Relaxed surfaces of Sn2Te (Cmcm)

Miller indices refer to the conventional cell with roughly a = 4.7 Å, b = 21.6 Å, c = 4.3 Å. A slab's termination, or an adsorbate's site, needn't be the most stable one. Unless it was free, the lattice is the bulk crystal's, which may come from another functional.

A (010) slab (8 Sn and 4 Te atoms), relaxed in r2SCAN+rVV10:
12
Lattice="4.3792 0 0 0 4.6882 0 0 0 33.3073" pbc="T T F"
Te 3.284 0 7.152
Sn 1.095 0 8.895
Sn 1.095 2.344 10.502
Sn 3.284 2.344 12.228
Sn 3.284 0 13.834
Te 1.095 0 15.593
Te 3.284 2.344 17.714
Sn 1.095 2.344 19.473
Sn 1.095 0 21.079
Sn 3.284 0 22.805
Sn 3.284 2.344 24.413
Te 1.095 2.344 26.156
